Relaxed crystal structures

LiMnSb (P4/nmm), relaxed in r2SCAN:
{"group": "P4/nmm", "origin": 2, "cell": {"a": 4.521, "c": 6.618}, "sites": [["Li", "2a", 0.75, 0.25, 0], ["Mn", "2b", 0.75, 0.25, 0.5], ["Sb", "2c", 0.25, 0.25, 0.2596]]}

KMn4Sb3 (P4/mmm), relaxed in r2SCAN:
{"group": "P4/mmm", "cell": {"a": 4.434, "c": 10.885}, "sites": [["K", "1a", 0, 0, 0], ["Mn", "4i", 0, 0.5, 0.3404], ["Sb", "1b", 0, 0, 0.5], ["Sb", "2h", 0.5, 0.5, 0.1965]]}

KMn4Sb2As (P4/mmm), relaxed in r2SCAN:
{"group": "P4/mmm", "cell": {"a": 4.326, "c": 10.604}, "sites": [["K", "1a", 0, 0, 0], ["Mn", "4i", 0, 0.5, 0.3565], ["As", "1b", 0, 0, 0.5], ["Sb", "2h", 0.5, 0.5, 0.2034]]}

BaMn2SbAs (I4mm), relaxed in r2SCAN:
{"group": "I4mm", "cell": {"a": 4.284, "c": 13.993}, "sites": [["Ba", "2a", 0, 0, 0], ["Mn", "4b", 0, 0.5, 0.2343], ["Sb", "2a", 0, 0, 0.3551], ["As", "2a", 0, 0, 0.6326]]}

SrMn2SbAs (I4mm), relaxed in r2SCAN:
{"group": "I4mm", "cell": {"a": 4.202, "c": 13.644}, "sites": [["Sr", "2a", 0, 0, 0], ["Mn", "4b", 0, 0.5, 0.233], ["Sb", "2a", 0, 0, 0.3596], ["As", "2a", 0, 0, 0.6262]]}

BaMnSbAs (Imm2), relaxed in r2SCAN:
{"group": "Imm2", "cell": {"a": 23.749, "b": 4.344, "c": 4.369}, "sites": [["Ba", "4c", 0.1185, 0, 0], ["Mn", "4c", 0.2501, 0, 0.5008], ["As", "4c", 0.3097, 0, 0.0009], ["Sb", "2a", 0, 0, 0.5078], ["Sb", "2b", 0, 0.5, 0.9537]]}

SrMnSbAs (Imm2), relaxed in r2SCAN:
{"group": "Imm2", "cell": {"a": 22.443, "b": 4.283, "c": 4.296}, "sites": [["Sr", "4c", 0.1179, 0, 0], ["Mn", "4c", 0.2501, 0, 0.5], ["As", "4c", 0.3146, 0, 0], ["Sb", "2a", 0, 0, 0.5035], ["Sb", "2b", 0, 0.5, 0.9627]]}

BaMnSbAs (Cmcm), relaxed in r2SCAN:
{"group": "Cmcm", "cell": {"a": 4.378, "b": 24.17, "c": 4.25}, "sites": [["Ba", "4c", 0, 0.1152, 0.25], ["Mn", "4c", 0, 0.7509, 0.25], ["As", "4c", 0, 0.3084, 0.25], ["Sb", "4c", 0, 0.461, 0.25]]}

SrMnSbAs (Pnma), relaxed in r2SCAN:
{"group": "Pnma", "cell": {"a": 22.44, "b": 4.28, "c": 4.304}, "sites": [["Sr", "4c", 0.1183, 0.25, 0.7319], ["Mn", "4c", 0.2502, 0.25, 0.2319], ["As", "4c", 0.3146, 0.25, 0.7319], ["Sb", "4c", 0.0011, 0.25, 0.2261]]}

BaMn4SiSb2 (P4/mmm), relaxed in r2SCAN:
{"group": "P4/mmm", "cell": {"a": 4.296, "c": 10.233}, "sites": [["Ba", "1a", 0, 0, 0], ["Mn", "4i", 0, 0.5, 0.3622], ["Si", "1b", 0, 0, 0.5], ["Sb", "2h", 0.5, 0.5, 0.1963]]}
